Relaxed surfaces of Nb2Al3 (I4/mmm)

Miller indices refer to the conventional cell with roughly a = 3.0 Å, c = 18.8 Å. A slab's termination, or an adsorbate's site, needn't be the most stable one. Unless it was free, the lattice is the bulk crystal's, which may come from another functional.

A (001) slab (3 Al and 2 Nb atoms), relaxed in RPBE with the first atom held:
5
Lattice="2.8341 0 0 0 2.8341 0 0 0 23.268" pbc="T T F"
Al 0 0 11.634
Al 0 0 7.41
Nb 1.417 1.417 9.488
Nb 1.417 1.417 13.779
Al 0 0 15.858

A (001) slab with O added as an adsorbate (15 Al, 10 Nb and 1 O atoms), relaxed in RPBE with the first 15 atoms held:
26
Lattice="2.8341 5.6683 0 -5.6683 2.8341 0 0 0 23.268" pbc="T T F"
Al 0 0 6.16
Al -2.834 2.834 6.16
Al 0 2.834 6.16
Al -2.834 5.668 6.16
Al 0 5.668 6.16
Nb -1.417 1.417 8.238
Nb -4.251 4.251 8.238
Nb -1.417 4.251 8.238
Nb 1.417 4.251 8.238
Nb -1.417 7.085 8.238
Al 0 0 10.384
Al -2.834 2.834 10.384
Al 0 2.834 10.384
Al -2.834 5.668 10.384
Al 0 5.668 10.384
Nb -1.444 1.408 12.502
Nb -1.381 4.243 12.501
Nb -4.224 4.26 12.502
Nb -1.453 7.093 12.501
Nb 1.417 4.251 12.663
Al -2.834 2.834 14.489
Al -2.761 5.619 14.58
Al -0.073 5.717 14.58
Al 0.011 0.073 14.675
Al -0.011 2.761 14.675
O 0 1.417 15.845

A (001) slab (15 Al and 10 Nb atoms), relaxed in RPBE with the first 15 atoms held:
25
Lattice="2.8341 5.6683 0 -5.6683 2.8341 0 0 0 23.268" pbc="T T F"
Al 0 0 6.16
Al -2.834 2.834 6.16
Al 0 2.834 6.16
Al -2.834 5.668 6.16
Al 0 5.668 6.16
Nb -1.417 1.417 8.238
Nb -4.251 4.251 8.238
Nb -1.417 4.251 8.238
Nb 1.417 4.251 8.238
Nb -1.417 7.085 8.238
Al 0 0 10.384
Al -2.834 2.834 10.384
Al 0 2.834 10.384
Al -2.834 5.668 10.384
Al 0 5.668 10.384
Nb -1.417 1.417 12.528
Nb -4.251 4.251 12.528
Nb -1.418 4.25 12.528
Nb 1.417 4.251 12.533
Nb -1.416 7.086 12.528
Al -0.001 0.002 14.605
Al -2.834 2.834 14.601
Al 0.001 2.832 14.605
Al -2.831 5.67 14.604
Al -0.003 5.667 14.604
